Relaxed crystal structures

SmRu2Si2 (I4/mmm), relaxed in r2SCAN:
{"group": "I4/mmm", "cell": {"a": 4.185, "c": 9.68}, "sites": [["Sm", "2a", 0, 0, 0], ["Ru", "4d", 0, 0.5, 0.25], ["Si", "4e", 0, 0, 0.365]]}

Zr2Ru3Ga9 (Cmcm), relaxed in r2SCAN:
{"group": "Cmcm", "cell": {"a": 12.706, "b": 7.385, "c": 9.379}, "sites": [["Zr", "8g", 0.1625, 0.1652, 0.25], ["Ru", "4a", 0, 0, 0], ["Ru", "8e", 0.3266, 0, 0], ["Ga", "4c", 0, 0.8743, 0.25], ["Ga", "8f", 0, 0.3332, 0.0714], ["Ga", "8g", 0.1081, 0.5539, 0.25], ["Ga", "16h", 0.1671, 0.1686, 0.58]]}

PrRuSn (Pnma), relaxed in r2SCAN:
{"group": "Pnma", "cell": {"a": 7.704, "b": 4.871, "c": 7.333}, "sites": [["Pr", "4c", 0.0345, 0.25, 0.1902], ["Ru", "4c", 0.3513, 0.25, 0.9425], ["Sn", "4c", 0.1941, 0.25, 0.6135]]}

PrRuSi (Pnma), relaxed in r2SCAN:
{"group": "Pnma", "cell": {"a": 7.346, "b": 4.529, "c": 6.895}, "sites": [["Pr", "4c", 0.0265, 0.25, 0.1751], ["Ru", "4c", 0.3572, 0.25, 0.927], ["Si", "4c", 0.1845, 0.25, 0.6115]]}

Sm5Ru2 (C2/c), relaxed in r2SCAN:
{"group": "C2/c", "cell": {"a": 16.183, "b": 6.518, "c": 7.285, "beta": 96.58}, "sites": [["Sm", "4e", 0, 0.0745, 0.25], ["Sm", "8f", 0.0935, 0.3899, 0.9099], ["Sm", "8f", 0.2155, 0.075, 0.3126], ["Ru", "8f", 0.1111, 0.218, 0.5727]]}
